Relaxed point defects in Hf4Os7Ge6 (Im-3m)

Each is one defect in a periodic cell, named by the atoms that it adds and removes. Nearby atoms may have rearranged, and its site needn't be the most stable one. Unless it was free, the lattice is the bulk crystal's, which may come from another functional.

One Hf vacancy (Ge24Hf15Os28), relaxed in r2SCAN:
67
Lattice="-8.1358 -8.1358 0 -8.1358 0 8.1358 16.2717 16.2717 -16.2717" pbc="T T T"
Ge 12.134 12.134 -14.647
Hf 14.238 14.238 -14.238
Ge 8.206 8.206 -13.828
Ge 9.76 12.134 -12.274
Os 6.11 8.138 -12.213
Os 8.152 10.17 -12.22
Ge 12.2 14.723 -12.207
Os 4.13 4.13 -12.142
Ge 8.121 8.121 -10.636
Hf 6.052 6.052 -10.22
Os 4.058 8.138 -10.162
Hf 6.102 10.17 -10.17
Hf 10.174 10.174 -10.19
Os 8.145 12.202 -10.178
Hf 10.17 14.238 -10.17
Ge 4.064 4.064 -9.685
Ge 5.636 8.121 -8.151
Os 2.034 4.065 -8.133
Ge 0.004 5.617 -8.132
Os 4.058 6.11 -8.134
Os 8.135 8.135 -8.136
Ge 2.444 8.206 -8.066
Os 4.052 10.17 -8.12
Ge 8.132 10.626 -8.14
Os 6.094 12.202 -8.126
Ge 4.072 4.072 -6.558
Hf 2.034 2.034 -6.102
Os 0.003 4.065 -6.102
Hf 2.03 6.122 -6.106
Hf 6.102 6.102 -6.102
Os 4.052 8.152 -6.102
Hf 6.081 10.174 -6.098
Ge -0.004 -0.004 -5.646
Os -4.067 -4.067 -4.067
Ge -4.053 -1.568 -4.053
Os -2.042 0.01 -4.07
Os 0.003 2.034 -4.071
Ge -1.549 4.064 -4.072
Ge 1.578 4.072 -4.064
Os 0.002 6.11 -4.077
Os 2.034 8.152 -4.084
Ge 3.998 9.76 -4.138
Ge 0.004 0.004 -2.519
Hf -6.106 -6.106 -2.013
Hf -1.984 -1.984 -1.984
Os -4.07 0.01 -2.042
Hf -2.034 2.034 -2.034
Os 0.002 4.058 -2.026
Hf 2.034 6.102 -2.034
Ge -4.053 -4.053 -1.568
Os -0.062 -0.062 -0.062
Os -6.102 -4.084 0.016
Os -4.07 -2.042 0.01
Ge -5.646 -0.004 -0.004
Ge -2.519 0.004 0.004
Os -4.071 2.034 0.003
Os -2.026 4.058 0.002
Ge -0.015 5.636 -0.015
Ge -8.066 -5.692 0.07
Hf -10.149 -6.106 2.03
Os -8.12 -4.084 2.034
Hf -6.098 -2.055 2.038
Os -4.071 0.003 2.034
Ge -12.2 -6.558 4.072
Ge -9.704 -4.053 4.083
Os -8.126 -2.042 4.066
Os -6.102 0.003 4.065

One Os vacancy (Ge24Hf16Os27, charge -2), relaxed in r2SCAN:
67
Lattice="-8.1358 -8.1358 0 -8.1358 0 -8.1358 0 -8.1358 -8.1358" pbc="T T T"
Os -8.132 -8.152 -16.187
Ge -12.201 -12.158 -14.692
Hf -9.993 -9.995 -14.366
Hf -14.237 -14.201 -14.281
Ge -7.971 -8.131 -13.64
Ge -12.368 -14.836 -12.209
Os -12.21 -12.289 -12.193
Ge -14.705 -12.219 -12.209
Ge -9.715 -12.096 -12.196
Os -8.127 -10.171 -12.217
Ge -12.166 -9.747 -12.21
Os -10.155 -8.139 -12.204
Os -8.127 -6.103 -12.193
Ge -7.969 -8.141 -10.769
Hf -10.34 -14.121 -10.344
Os -8.146 -12.222 -10.16
Hf -14.236 -10.154 -10.198
Os -12.187 -8.116 -10.166
Os -4.074 -8.129 -10.172
Os -8.153 -4.095 -10.169
Hf -6.104 -10.208 -10.125
Hf -10.021 -9.994 -10.05
Hf -6.1 -6.076 -10.146
Hf -9.996 -6.277 -10.047
Ge -12.223 -12.152 -9.706
Ge -8.137 -13.79 -8.185
Os -8.132 -8.132 -8.221
Ge -2.492 -8.142 -8.24
Os -12.195 -6.094 -8.153
Os -4.052 -6.103 -8.161
Ge -8.113 -2.5 -8.191
Os -10.171 -12.207 -8.137
Os -6.102 -12.207 -8.137
Ge -8.137 -10.627 -8.088
Os -12.188 -10.172 -8.113
Os -4.06 -10.18 -8.12
Ge -13.77 -8.136 -8.131
Ge -5.634 -8.135 -8.144
Ge -8.112 -5.645 -8.081
Os -10.164 -4.072 -8.135
Os -6.103 -4.071 -8.136
Ge -10.628 -8.129 -8.033
Ge -4.086 -4.119 -6.567
Hf -1.892 -6.277 -6.218
Os -8.145 -12.191 -6.114
Hf -6.102 -10.161 -6.094
Os -4.051 -8.161 -6.107
Os -12.21 -8.15 -6.102
Hf -6.092 -6.115 -6.069
Os -8.154 -4.047 -6.104
Hf -6.107 -2.057 -6.134
Hf -10.331 -10.285 -5.939
Hf -10.315 -5.99 -5.926
Ge -8.17 -8.137 -5.673
Os -8.151 -10.18 -4.091
Os -10.184 -8.138 -4.069
Os -6.101 -8.138 -4.069
Ge -4.028 -6.534 -4.063
Ge -1.58 -4.175 -4.077
Ge -6.571 -4.053 -4.066
Os -4.075 -3.997 -4.079
Ge -4.227 -1.449 -4.066
Os -8.152 -6.094 -4.047
Ge -8.17 -8.133 -2.464
Hf -2.17 -2.145 -2.203
Hf -6.093 -6.105 -2.054
Ge -4.062 -4.114 -1.58

One Ge vacancy (Ge23Hf16Os28, charge -2), loosely relaxed in r2SCAN:
67
Lattice="-8.1358 -8.1358 0 -8.1358 0 -8.1358 0 -8.1358 -8.1358" pbc="T T T"
Ge -12.271 -12.257 -14.697
Hf -14.342 -14.53 -14.55
Hf -10.298 -10.287 -14.125
Ge -8.244 -8.138 -13.785
Ge -12.279 -14.688 -12.255
Os -8.078 -10.163 -12.256
Os -6.122 -8.13 -12.256
Ge -14.582 -12.206 -12.203
Os -12.033 -12.203 -12.209
Ge -9.569 -12.201 -12.206
Ge -12.271 -9.718 -12.155
Os -10.206 -8.135 -12.185
Os -8.08 -6.097 -12.201
Ge -8.165 -8.134 -10.646
Hf -10.3 -14.124 -10.288
Hf -10.118 -10.294 -10.289
Hf -10.196 -6.023 -10.261
Os -8.072 -12.249 -10.168
Os -4.042 -8.111 -10.191
Os -8.076 -4.075 -10.173
Hf -6.124 -10.131 -10.134
Os -12.139 -8.186 -10.108
Hf -6.138 -6.16 -10.11
Hf -14.349 -9.869 -9.873
Ge -12.276 -12.152 -9.719
Os -12.145 -10.091 -8.202
Os -4.047 -6.083 -8.163
Ge -8.259 -13.777 -8.145
Os -6.128 -12.251 -8.137
Os -10.205 -12.165 -8.135
Ge -8.161 -10.631 -8.132
Os -4.051 -10.184 -8.114
Os -16.149 -8.133 -8.142
Ge -10.52 -8.129 -8.143
Os -8.006 -8.133 -8.143
Ge -5.555 -8.135 -8.139
Ge -2.42 -8.132 -8.141
Os -12.138 -6.171 -8.088
Ge -8.171 -5.635 -8.141
Os -10.205 -4.092 -8.142
Os -6.127 -4.018 -8.141
Ge -8.25 -2.488 -8.131
Ge -4.115 -4.004 -6.573
Hf -6.153 -1.681 -6.456
Os -12.145 -8.078 -6.177
Os -8.081 -12.194 -6.104
Hf -6.121 -10.127 -6.148
Os -4.046 -8.161 -6.089
Hf -6.122 -6.137 -6.144
Os -8.079 -4.021 -6.112
Hf -10.2 -10.245 -6.023
Hf -10.12 -5.984 -5.975
Hf -2.124 -6.009 -5.994
Ge -8.156 -8.139 -5.639
Os -8.082 -10.171 -4.077
Os -10.207 -8.138 -4.109
Ge -6.439 -4.068 -4.069
Os -3.908 -4.066 -4.074
Ge -1.455 -4.064 -4.071
Ge -4.119 -1.569 -4.129
Os -6.123 -8.141 -4.022
Ge -4.129 -6.562 -4.005
Os -8.072 -6.104 -4.024
Ge -8.253 -8.128 -2.501
Hf -2.119 -2.135 -2.131
Hf -6.161 -6.469 -1.668
Ge -4.124 -4.135 -1.574

One Ge vacancy (Ge23Hf16Os28, charge -4), loosely relaxed in r2SCAN:
67
Lattice="-8.1358 -8.1358 0 -8.1358 0 -8.1358 0 -8.1358 -8.1358" pbc="T T T"
Ge -12.269 -12.27 -14.704
Hf -14.295 -14.602 -14.612
Hf -10.317 -10.309 -14.097
Ge -8.256 -8.138 -13.777
Ge -12.274 -14.697 -12.271
Os -8.074 -10.168 -12.256
Os -6.123 -8.13 -12.254
Ge -14.58 -12.203 -12.206
Os -12.029 -12.203 -12.208
Ge -9.566 -12.202 -12.206
Os -10.197 -8.138 -12.175
Os -8.072 -6.099 -12.206
Ge -12.273 -9.71 -12.141
Ge -8.163 -8.12 -10.642
Hf -10.317 -14.098 -10.317
Hf -10.144 -10.256 -10.27
Hf -10.196 -5.986 -10.295
Os -8.073 -12.251 -10.169
Os -4.027 -8.11 -10.192
Os -8.071 -4.069 -10.172
Hf -6.151 -10.112 -10.105
Os -12.155 -8.119 -10.113
Hf -6.123 -6.152 -10.117
Hf -14.295 -9.803 -9.802
Ge -12.268 -12.136 -9.711
Os -12.155 -6.162 -8.154
Os -4.032 -6.083 -8.164
Ge -8.173 -5.639 -8.153
Ge -8.262 -13.776 -8.142
Os -6.129 -12.25 -8.134
Os -10.196 -12.17 -8.142
Ge -8.174 -10.63 -8.122
Os -4.032 -10.187 -8.114
Os -12.155 -10.107 -8.125
Os -16.132 -8.135 -8.14
Ge -10.53 -8.135 -8.138
Os -7.976 -8.135 -8.142
Ge -5.525 -8.135 -8.138
Ge -2.407 -8.135 -8.139
Os -10.196 -4.099 -8.136
Os -6.129 -4.02 -8.145
Ge -8.261 -2.494 -8.135
Ge -4.139 -4.025 -6.571
Hf -6.176 -1.687 -6.455
Hf -6.12 -10.121 -6.158
Os -12.156 -8.152 -6.165
Hf -6.147 -6.154 -6.169
Os -8.071 -12.2 -6.105
Os -4.027 -8.161 -6.086
Os -8.073 -4.019 -6.108
Hf -10.198 -10.286 -5.98
Hf -10.148 -6.011 -6.005
Hf -2.152 -5.985 -5.986
Ge -8.162 -8.149 -5.639
Os -8.072 -10.17 -4.073
Os -10.196 -8.132 -4.105
Ge -6.435 -4.067 -4.07
Os -3.888 -4.067 -4.073
Ge -1.428 -4.067 -4.07
Ge -4.144 -1.572 -4.108
Os -6.123 -8.14 -4.024
Ge -4.143 -6.562 -4.033
Os -8.074 -6.102 -4.024
Ge -8.255 -8.132 -2.502
Hf -2.149 -2.148 -2.156
Hf -6.176 -6.448 -1.688
Ge -4.139 -4.108 -1.574

One Ge vacancy (Ge23Hf16Os28, charge +1, atomic moments summing to 1.1 μB), relaxed in r2SCAN:
67
Lattice="-8.1358 -8.1358 0 -8.1358 0 -8.1358 0 -8.1358 -8.1358" pbc="T T T"
Ge -12.276 -12.241 -14.696
Hf -14.33 -14.429 -14.439
Hf -10.303 -10.299 -14.108
Ge -8.222 -8.138 -13.79
Os -8.085 -10.155 -12.251
Ge -12.279 -14.688 -12.243
Ge -14.593 -12.203 -12.206
Os -12.046 -12.203 -12.208
Ge -9.568 -12.203 -12.206
Ge -12.278 -9.718 -12.17
Os -10.202 -8.125 -12.179
Os -6.123 -8.117 -12.236
Os -8.093 -6.109 -12.198
Ge -8.159 -8.146 -10.632
Hf -10.303 -14.107 -10.306
Hf -10.127 -10.297 -10.303
Os -8.086 -12.243 -10.159
Os -4.022 -8.113 -10.19
Hf -10.222 -6.03 -10.248
Os -8.094 -4.08 -10.162
Hf -6.101 -10.148 -10.149
Os -12.164 -8.194 -10.103
Hf -6.139 -6.18 -10.089
Hf -14.33 -9.976 -9.975
Ge -12.276 -12.164 -9.719
Os -12.169 -10.095 -8.204
Os -4.025 -6.084 -8.162
Os -10.201 -4.095 -8.151
Os -6.125 -4.037 -8.154
Ge -8.224 -13.785 -8.146
Os -10.202 -12.175 -8.127
Os -6.125 -12.233 -8.125
Ge -8.164 -10.624 -8.149
Os -4.025 -10.186 -8.117
Os -16.088 -8.135 -8.14
Ge -10.543 -8.135 -8.138
Os -8.013 -8.135 -8.141
Ge -5.536 -8.135 -8.138
Ge -2.388 -8.135 -8.139
Os -12.169 -6.175 -8.074
Ge -8.163 -5.646 -8.128
Ge -8.224 -2.485 -8.132
Ge -4.135 -4.009 -6.571
Hf -6.14 -1.754 -6.381
Hf -6.136 -10.093 -6.186
Os -12.164 -8.076 -6.175
Os -8.094 -12.19 -6.115
Os -4.022 -8.157 -6.087
Hf -6.098 -6.12 -6.127
Os -8.086 -4.026 -6.119
Hf -10.225 -10.244 -6.026
Hf -10.129 -5.971 -5.974
Hf -2.129 -5.972 -5.975
Ge -8.159 -8.123 -5.648
Os -8.093 -10.16 -4.08
Os -10.202 -8.145 -4.1
Ge -6.458 -4.067 -4.07
Os -3.923 -4.067 -4.072
Ge -1.461 -4.068 -4.07
Ge -4.137 -1.57 -4.124
Os -6.122 -8.153 -4.042
Ge -4.136 -6.564 -4.017
Os -8.085 -6.114 -4.028
Ge -8.221 -8.131 -2.489
Hf -2.127 -2.161 -2.167
Hf -6.141 -6.38 -1.762
Ge -4.134 -4.124 -1.572

One interstitial Hf atom (Ge24Hf17Os28, charge +2), loosely relaxed in r2SCAN:
69
Lattice="-8.1358 -8.1358 0 -8.1358 0 -8.1358 0 -8.1358 -8.1358" pbc="T T T"
Ge -12.175 -12.043 -14.703
Hf -9.87 -9.932 -14.567
Hf -14.054 -14.187 -14.223
Ge -8.002 -8.05 -13.82
Os -8.18 -10.136 -12.257
Hf -11.558 -9.816 -12.252
Os -9.997 -7.947 -12.252
Ge -12.2 -14.88 -12.2
Ge -14.803 -12.492 -12.249
Os -12.296 -12.471 -12.235
Ge -9.768 -12.082 -12.215
Ge -13.865 -10.44 -12.165
Os -6.066 -8.229 -12.208
Os -8.171 -6.114 -12.197
Ge -8.039 -8.067 -10.632
Hf -10.288 -14.138 -10.324
Hf -10.281 -5.964 -10.268
Os -8.12 -12.274 -10.187
Os -4.014 -8.18 -10.18
Hf -5.981 -6.066 -10.22
Os -8.135 -4.148 -10.173
Hf -6.185 -10.123 -10.109
Os -12.119 -8.186 -10.143
Hf -9.87 -10.002 -9.901
Ge -12.2 -12.072 -9.75
Hf -14.403 -9.921 -9.722
Ge -8.106 -13.874 -8.155
Os -10.16 -12.227 -8.179
Os -6.063 -12.236 -8.159
Os -4.022 -10.113 -8.206
Os -8.087 -8.29 -8.158
Ge -5.593 -7.979 -8.206
Ge -2.431 -7.982 -8.206
Os -4.022 -6.038 -8.175
Os -6.068 -4.104 -8.152
Os -8.083 -0.16 -8.156
Ge -8.101 -10.799 -8.145
Os -12.155 -10.107 -8.102
Ge -13.706 -7.984 -8.095
Ge -10.583 -8.001 -8.113
Os -12.17 -6.03 -8.149
Ge -8.116 -5.739 -8.119
Os -10.155 -4.101 -8.13
Ge -8.105 -2.689 -8.124
Ge -4.051 -3.972 -6.582
Hf -6.229 -9.919 -6.526
Hf -10.029 -10.1 -6.229
Os -4.002 -8.199 -6.185
Hf -6.149 -2.004 -6.177
Os -8.15 -12.244 -6.128
Os -12.157 -8.218 -6.098
Os -8.128 -4.103 -6.087
Hf -10.325 -5.989 -5.966
Hf -5.926 -5.986 -5.963
Hf -2.169 -5.948 -6.025
Ge -8.135 -8.019 -5.671
Os -8.128 -10.15 -4.12
Os -10.127 -8.206 -4.087
Os -6.117 -8.08 -4.11
Ge -4.012 -6.723 -4.086
Os -8.143 -6.048 -4.059
Os -4.084 -4.207 -4.088
Ge -6.574 -3.97 -4.074
Ge -1.582 -3.987 -4.082
Ge -4.026 -1.686 -4.069
Ge -8.123 -8.024 -2.515
Hf -5.931 -5.999 -2.199
Hf -1.84 -1.974 -1.938
Ge -4.051 -3.969 -1.595

One interstitial Hf atom (Ge24Hf17Os28, charge +4), loosely relaxed in r2SCAN:
69
Lattice="-8.1358 -8.1358 0 -8.1358 0 -8.1358 0 -8.1358 -8.1358" pbc="T T T"
Hf -9.473 -9.482 -14.917
Ge -12.349 -12.357 -14.795
Hf -14.226 -14.211 -14.25
Ge -7.967 -7.936 -13.716
Hf -10.846 -10.811 -13.593
Os -8.181 -10.144 -12.303
Os -10.162 -8.177 -12.282
Ge -12.196 -14.719 -12.22
Ge -14.726 -12.182 -12.213
Os -6.074 -8.139 -12.188
Os -8.145 -6.058 -12.165
Os -12.276 -12.264 -12.135
Ge -9.642 -12.34 -12.064
Ge -12.353 -9.615 -12.039
Ge -8.124 -8.109 -10.65
Hf -10.163 -14.211 -10.186
Os -8.102 -12.177 -10.176
Hf -14.232 -10.137 -10.181
Hf -10.134 -10.12 -10.154
Hf -6.09 -10.149 -10.186
Os -12.175 -8.058 -10.167
Os -4.083 -8.116 -10.195
Hf -10.153 -6.083 -10.179
Hf -6.062 -6.069 -10.197
Os -8.147 -4.099 -10.202
Ge -12.199 -12.178 -9.676
Ge -2.541 -7.955 -8.31
Ge -7.971 -2.542 -8.326
Ge -8.125 -13.709 -8.151
Os -6.11 -12.155 -8.183
Ge -5.631 -8.11 -8.15
Os -12.175 -6.101 -8.205
Ge -8.121 -5.616 -8.154
Os -10.158 -12.174 -8.146
Ge -8.134 -10.596 -8.143
Os -12.189 -10.144 -8.119
Os -4.003 -10.15 -8.069
Ge -13.729 -8.11 -8.15
Ge -10.608 -8.126 -8.141
Os -8.125 -8.113 -8.149
Os -4.083 -6.07 -8.149
Os -6.08 -4.074 -8.126
Os -10.158 -3.982 -8.089
Ge -4.05 -4.039 -6.571
Hf -10.132 -6.108 -6.151
Os -8.132 -12.151 -6.116
Hf -10.16 -10.147 -6.116
Hf -6.135 -10.119 -6.149
Os -4.001 -8.203 -6.111
Os -12.189 -8.144 -6.116
Hf -6.089 -6.076 -6.115
Hf -2.053 -6.053 -6.085
Os -8.184 -3.955 -6.123
Hf -6.047 -2.045 -6.081
Ge -8.132 -8.12 -5.662
Os -8.133 -10.15 -4.115
Os -10.163 -8.119 -4.09
Os -6.105 -8.082 -4.108
Ge -4.061 -6.54 -4.074
Os -8.102 -6.088 -4.086
Ge -6.554 -4.051 -4.081
Os -4.062 -4.043 -4.087
Ge -1.579 -4.037 -4.092
Ge -4.05 -1.563 -4.09
Ge -8.127 -8.113 -2.56
Hf -2.053 -2.041 -2.081
Hf -6.131 -6.097 -2.029
Ge -4.061 -4.055 -1.586
Os -8.042 -8.028 -0.103

One interstitial Hf atom (Ge24Hf17Os28, charge -2), loosely relaxed in r2SCAN:
69
Lattice="-8.1358 -8.1358 0 -8.1358 0 -8.1358 0 -8.1358 -8.1358" pbc="T T T"
Ge -12.208 -12.197 -14.69
Hf -10.16 -10.194 -14.264
Hf -14.245 -14.2 -14.19
Ge -8.136 -8.111 -13.772
Ge -12.201 -14.788 -12.254
Os -12.172 -12.393 -12.216
Ge -14.673 -12.136 -12.215
Ge -9.677 -12.139 -12.198
Os -8.105 -10.193 -12.212
Os -6.107 -8.133 -12.215
Os -8.12 -6.099 -12.149
Os -9.96 -8.188 -12.031
Ge -12.185 -10.078 -11.57
Ge -7.944 -8.132 -10.577
Hf -5.952 -10.419 -10.371
Hf -10.336 -14.052 -10.314
Hf -5.928 -5.921 -10.309
Os -4.045 -8.086 -10.168
Os -8.124 -4.087 -10.155
Os -8.112 -12.24 -10.147
Os -12.189 -8.023 -10.094
Hf -10.002 -6.243 -9.996
Hf -14.466 -9.988 -9.91
Hf -9.9 -10.009 -9.918
Ge -12.198 -11.987 -9.76
Ge -5.923 -8.345 -8.557
Ge -2.151 -8.364 -8.532
Os -4.063 -10.298 -8.258
Os -4.049 -5.805 -8.266
Os -10.167 -12.179 -8.123
Os -6.108 -12.229 -8.129
Ge -8.082 -10.668 -8.072
Os -12.178 -10.128 -8.106
Os -16.082 -8.168 -8.124
Os -8.245 -8.144 -8.102
Os -12.184 -6.097 -8.084
Ge -8.072 -5.638 -8.104
Os -10.159 -4.095 -8.122
Os -6.102 -4.043 -8.142
Ge -8.195 -2.535 -8.094
Ge -8.245 -13.8 -8.045
Ge -13.668 -8.117 -8.03
Ge -10.665 -8.119 -8.025
Os -4.037 -7.918 -7.278
Ge -4.121 -3.987 -6.543
Hf -6.129 -10.125 -6.178
Os -8.134 -12.2 -6.077
Os -12.182 -8.128 -6.079
Hf -6.124 -6.209 -6.14
Os -8.114 -4.06 -6.087
Hf -6.13 -1.99 -6.118
Hf -10.221 -10.227 -6.017
Hf -10.161 -6.039 -6.031
Hf -2.237 -6.005 -5.932
Ge -8.179 -8.147 -5.616
Hf -4.037 -8.218 -4.996
Os -8.114 -10.184 -4.068
Os -10.159 -8.133 -4.071
Ge -6.534 -4.145 -4.123
Ge -1.517 -4.127 -4.066
Os -4.005 -3.87 -4.057
Ge -4.081 -1.452 -4.099
Os -8.123 -6.097 -4.011
Os -6.268 -8.161 -3.899
Ge -4.216 -6.205 -3.662
Ge -8.309 -8.143 -2.453
Hf -2.19 -2.271 -2.247
Hf -6.323 -6.287 -1.773
Ge -4.064 -4.231 -1.568

One interstitial Hf atom (Ge24Hf17Os28, charge +3, atomic moments summing to 0.9 μB), loosely relaxed in r2SCAN:
69
Lattice="-8.1358 -8.1358 0 -8.1358 0 -8.1358 0 -8.1358 -8.1358" pbc="T T T"
Ge -12.178 -12.051 -14.701
Hf -9.858 -9.937 -14.58
Hf -14.055 -14.184 -14.207
Ge -8.004 -8.049 -13.831
Os -8.199 -10.124 -12.259
Hf -11.506 -9.842 -12.251
Os -10.012 -7.939 -12.255
Ge -12.194 -14.875 -12.195
Ge -14.817 -12.465 -12.244
Os -12.3 -12.459 -12.233
Ge -9.762 -12.094 -12.212
Ge -13.834 -10.421 -12.17
Os -6.069 -8.223 -12.213
Os -8.165 -6.125 -12.2
Ge -8.036 -8.074 -10.629
Hf -10.277 -14.143 -10.315
Os -8.123 -12.273 -10.189
Os -4.019 -8.18 -10.18
Hf -5.988 -6.062 -10.233
Hf -10.259 -5.978 -10.24
Os -8.143 -4.155 -10.174
Hf -6.17 -10.126 -10.105
Os -12.127 -8.182 -10.147
Hf -9.867 -9.989 -9.873
Ge -12.201 -12.074 -9.75
Hf -14.398 -9.921 -9.725
Ge -8.102 -13.873 -8.156
Os -10.163 -12.225 -8.18
Os -6.06 -12.239 -8.158
Os -4.019 -10.117 -8.183
Os -8.087 -8.29 -8.156
Ge -5.593 -7.98 -8.208
Ge -2.436 -7.993 -8.211
Os -4.025 -6.037 -8.18
Os -6.066 -4.107 -8.156
Os -8.086 -0.158 -8.165
Ge -8.097 -10.805 -8.145
Os -12.154 -10.106 -8.103
Ge -13.71 -7.98 -8.093
Ge -10.588 -8.002 -8.103
Os -12.174 -6.031 -8.149
Ge -8.112 -5.74 -8.116
Os -10.159 -4.101 -8.137
Ge -8.103 -2.69 -8.135
Ge -4.053 -3.969 -6.584
Hf -6.243 -9.914 -6.525
Hf -10.03 -10.104 -6.221
Os -4.001 -8.189 -6.177
Hf -6.15 -2.008 -6.174
Os -8.152 -12.249 -6.127
Os -12.161 -8.217 -6.095
Hf -2.171 -5.948 -6.055
Os -8.133 -4.102 -6.092
Hf -10.327 -5.992 -5.971
Hf -5.934 -5.982 -5.977
Ge -8.137 -8.024 -5.669
Os -8.11 -10.16 -4.119
Os -10.125 -8.205 -4.086
Os -6.111 -8.075 -4.111
Ge -4.033 -6.704 -4.077
Os -8.139 -6.052 -4.066
Os -4.085 -4.202 -4.093
Ge -6.579 -3.967 -4.075
Ge -1.584 -3.996 -4.082
Ge -4.024 -1.683 -4.069
Ge -8.124 -8.033 -2.52
Hf -5.954 -5.995 -2.189
Hf -1.849 -1.976 -1.944
Ge -4.051 -3.975 -1.6

One interstitial Hf atom (Ge24Hf17Os28, charge +1, atomic moments summing to 0.9 μB), loosely relaxed in r2SCAN:
69
Lattice="-8.1358 -8.1358 0 -8.1358 0 -8.1358 0 -8.1358 -8.1358" pbc="T T T"
Ge -12.179 -12.034 -14.694
Hf -9.88 -9.921 -14.566
Hf -14.052 -14.196 -14.226
Ge -8.002 -8.055 -13.819
Ge -14.81 -12.514 -12.255
Os -8.18 -10.139 -12.254
Ge -12.2 -14.895 -12.207
Os -12.286 -12.503 -12.233
Ge -9.771 -12.078 -12.217
Ge -13.897 -10.477 -12.151
Hf -11.6 -9.812 -12.247
Os -6.068 -8.235 -12.209
Os -10.001 -7.967 -12.248
Os -8.182 -6.124 -12.196
Ge -8.036 -8.07 -10.629
Hf -10.3 -14.133 -10.33
Hf -10.275 -5.964 -10.262
Os -8.124 -12.271 -10.186
Os -4.014 -8.183 -10.185
Hf -5.969 -6.065 -10.226
Os -8.133 -4.153 -10.173
Hf -6.187 -10.125 -10.105
Os -12.113 -8.149 -10.137
Hf -9.877 -9.992 -9.901
Ge -12.204 -12.059 -9.765
Hf -14.37 -9.914 -9.742
Ge -8.105 -13.872 -8.158
Os -10.16 -12.221 -8.182
Os -6.062 -12.235 -8.155
Os -4.018 -10.116 -8.219
Os -8.086 -8.285 -8.159
Ge -5.59 -7.98 -8.203
Ge -2.434 -7.98 -8.21
Os -4.022 -6.028 -8.189
Os -6.064 -4.106 -8.154
Os -8.088 -0.153 -8.153
Ge -8.093 -10.791 -8.135
Os -12.153 -10.119 -8.097
Ge -13.707 -7.985 -8.095
Ge -10.582 -8 -8.113
Os -12.17 -6.022 -8.144
Ge -8.114 -5.736 -8.12
Os -10.153 -4.094 -8.123
Ge -8.094 -2.678 -8.129
Ge -4.048 -3.977 -6.579
Hf -6.195 -9.918 -6.498
Hf -10.022 -10.089 -6.235
Os -3.997 -8.167 -6.185
Hf -6.148 -2.007 -6.176
Os -8.152 -12.25 -6.129
Os -12.152 -8.216 -6.103
Os -8.132 -4.1 -6.09
Hf -10.334 -5.986 -5.964
Hf -5.932 -5.987 -5.962
Hf -2.163 -5.956 -6.03
Ge -8.126 -8.021 -5.67
Os -8.165 -10.152 -4.122
Os -10.126 -8.201 -4.087
Os -6.106 -8.097 -4.103
Ge -4.008 -6.72 -4.086
Os -8.146 -6.05 -4.061
Os -4.091 -4.208 -4.085
Ge -6.579 -3.971 -4.074
Ge -1.59 -3.995 -4.084
Ge -4.024 -1.688 -4.07
Ge -8.115 -8.024 -2.511
Hf -5.926 -5.995 -2.205
Hf -1.824 -1.968 -1.938
Ge -4.048 -3.968 -1.595

One interstitial Os atom (Ge24Hf16Os29, charge +2), loosely relaxed in r2SCAN:
69
Lattice="-8.1358 -8.1358 0 -8.1358 0 -8.1358 0 -8.1358 -8.1358" pbc="T T T"
Ge -12.2 -12.23 -14.777
Hf -9.856 -9.972 -14.497
Hf -14.143 -14.175 -14.142
Ge -8.121 -8.022 -13.781
Os -12.177 -10.248 -13.445
Ge -12.194 -14.854 -12.211
Ge -14.688 -12.12 -12.224
Ge -9.694 -12.112 -12.229
Os -8.104 -10.142 -12.25
Os -10.198 -8.251 -12.229
Os -6.101 -8.197 -12.213
Os -8.153 -6.073 -12.209
Os -12.192 -12.427 -12.143
Ge -12.209 -9.885 -11.216
Ge -8.124 -8.028 -10.673
Hf -10.254 -14.153 -10.306
Hf -10.262 -5.969 -10.332
Hf -5.996 -6.026 -10.292
Os -8.13 -12.257 -10.189
Os -4.05 -8.166 -10.187
Os -8.118 -4.124 -10.186
Hf -6.201 -10.105 -10.077
Hf -9.826 -10.015 -9.958
Os -12.182 -7.908 -10.012
Hf -14.563 -10.024 -9.946
Ge -12.193 -12.171 -9.694
Os -10.172 -12.259 -8.152
Os -6.103 -12.263 -8.171
Os -12.189 -10.12 -8.153
Os -8.121 -8.291 -8.169
Ge -5.647 -8.04 -8.227
Ge -2.452 -8.036 -8.23
Os -4.051 -6.067 -8.197
Os -10.148 -4.127 -8.17
Os -8.112 -0.156 -8.169
Ge -8.143 -13.884 -8.145
Ge -8.13 -10.801 -8.137
Os -4.051 -10.123 -8.125
Ge -13.78 -8.045 -8.075
Ge -10.589 -8.04 -8.072
Os -12.189 -6.045 -8.123
Ge -8.106 -5.748 -8.142
Os -6.074 -4.122 -8.149
Ge -8.118 -2.671 -8.133
Ge -4.056 -3.964 -6.585
Hf -6.373 -9.981 -6.361
Hf -10.075 -10.107 -6.214
Os -4.049 -7.946 -6.234
Hf -6.169 -1.968 -6.215
Os -8.121 -12.231 -6.102
Os -12.187 -8.213 -6.103
Os -8.123 -4.097 -6.1
Hf -10.246 -6.029 -5.997
Hf -5.942 -5.971 -5.96
Hf -2.167 -5.962 -5.951
Ge -8.116 -8.025 -5.647
Os -8.136 -10.143 -4.114
Os -6.041 -8.262 -4.088
Os -10.141 -8.193 -4.078
Ge -4.057 -6.694 -4.067
Os -8.092 -6.075 -4.073
Os -4.053 -4.192 -4.082
Ge -6.541 -3.972 -4.08
Ge -1.566 -3.967 -4.08
Ge -4.054 -1.664 -4.07
Ge -8.118 -8.028 -2.538
Hf -5.989 -5.977 -2.187
Hf -1.903 -1.968 -1.944
Ge -4.057 -3.97 -1.584
